Relaxed crystal structures

Cd(IO3)2 (Fdd2), relaxed in r2SCAN+rVV10:
{"group": "Fdd2", "cell": {"a": 12.424, "b": 12.256, "c": 6.977}, "sites": [["Cd", "8a", 0, 0, 0], ["I", "16b", 0.262, 0.9343, 0.2189], ["O", "16b", 0.1894, 0.0482, 0.1139], ["O", "16b", 0.3927, 0.9992, 0.2348], ["O", "16b", 0.2939, 0.8644, 0.9955]]}

Cd(IO3)2 (Cc), relaxed in r2SCAN+rVV10:
{"group": "Cc", "cell": {"a": 6.771, "b": 11.831, "c": 6.957, "beta": 113.11}, "sites": [["Cd", "4a", 0, 0.1041, 0], ["I", "4a", 0.003, 0.4377, 0.9534], ["I", "4a", 0.0546, 0.2056, 0.518], ["O", "4a", 0.016, 0.0805, 0.3513], ["O", "4a", 0.1495, 0.1309, 0.7646], ["O", "4a", 0.1511, 0.4466, 0.3947], ["O", "4a", 0.2174, 0.3339, 0.0437], ["O", "4a", 0.3322, 0.2337, 0.5402], ["O", "4a", 0.3686, 0.1111, 0.1843]]}

Cd(IO3)2 (Aea2), relaxed in r2SCAN+rVV10:
{"group": "Aea2", "cell": {"a": 5.155, "b": 16.193, "c": 6.138}, "sites": [["Cd", "4a", 0, 0, 0], ["I", "8b", 1.0004, 0.1561, 0.5982], ["O", "8b", 0.8059, 0.0984, 0.3962], ["O", "8b", 0.1882, 0.066, 0.6864], ["O", "8b", 0.2381, 0.208, 0.4267]]}

Sr(IO3)2 (Aea2), relaxed in r2SCAN+rVV10:
{"group": "Aea2", "cell": {"a": 5.698, "b": 16.335, "c": 5.935}, "sites": [["Sr", "4a", 0, 0, 0], ["I", "8b", 0.9975, 0.1604, 0.5384], ["O", "8b", 0.8345, 0.1021, 0.322], ["O", "8b", 0.1529, 0.0713, 0.644], ["O", "8b", 0.2201, 0.2125, 0.3722]]}

Cd(IO3)2 (C2/c), relaxed in r2SCAN+rVV10:
{"group": "C2/c", "cell": {"a": 16.842, "b": 5.155, "c": 6.004, "beta": 102.07}, "sites": [["Cd", "4e", 0, 0.2476, 0.25], ["I", "8f", 0.156, 0.2558, 0.7612], ["O", "8f", 0.0954, 0.4496, 0.9303], ["O", "8f", 0.0675, 0.0774, 0.6159], ["O", "8f", 0.2057, 0.0106, 0.9638]]}

Cd(IO3)2 (C2/c), relaxed in r2SCAN:
{"group": "C2/c", "cell": {"a": 17.569, "b": 5.1, "c": 6.329, "beta": 106.42}, "sites": [["Cd", "4e", 0, 0.2238, 0.25], ["I", "8f", 0.1559, 0.261, 0.7597], ["O", "8f", 0.0995, 0.4724, 0.8998], ["O", "8f", 0.0682, 0.0775, 0.611], ["O", "8f", 0.2019, 0.0216, 0.97]]}

Cd(IO3)2 (Cmc21), relaxed in r2SCAN+rVV10:
{"group": "Cmc2_1", "cell": {"a": 16.963, "b": 4.899, "c": 6.365}, "sites": [["Cd", "4a", 0, 0.2, 0.98], ["I", "8b", 0.1588, 0.2686, 0.6235], ["O", "8b", 0.0979, 0.4738, 0.4425], ["O", "8b", 0.0772, 0.0464, 0.7011], ["O", "8b", 0.2097, 0.0367, 0.4475]]}

Cd(IO3)2 (I-4), relaxed in r2SCAN+rVV10:
{"group": "I-4", "cell": {"a": 8.756, "c": 7.202}, "sites": [["Cd", "2a", 0, 0, 0], ["Cd", "2c", 0, 0.5, 0.25], ["I", "8g", 0.293, 0.1995, 0.278], ["O", "8g", 0.1253, 0.2844, 0.1688], ["O", "8g", 0.4218, 0.363, 0.2645], ["O", "8g", 0.3683, 0.1086, 1.0718]]}

Cd(ClO3)2 (Fdd2), relaxed in r2SCAN+rVV10:
{"group": "Fdd2", "cell": {"a": 11.545, "b": 11.406, "c": 7}, "sites": [["Cd", "8a", 0, 0, 0], ["Cl", "16b", 0.2685, 0.9455, 0.1915], ["O", "16b", 0.1925, 0.0475, 0.1277], ["O", "16b", 0.3831, 1.0016, 0.2278], ["O", "16b", 0.2839, 0.871, 1.0212]]}
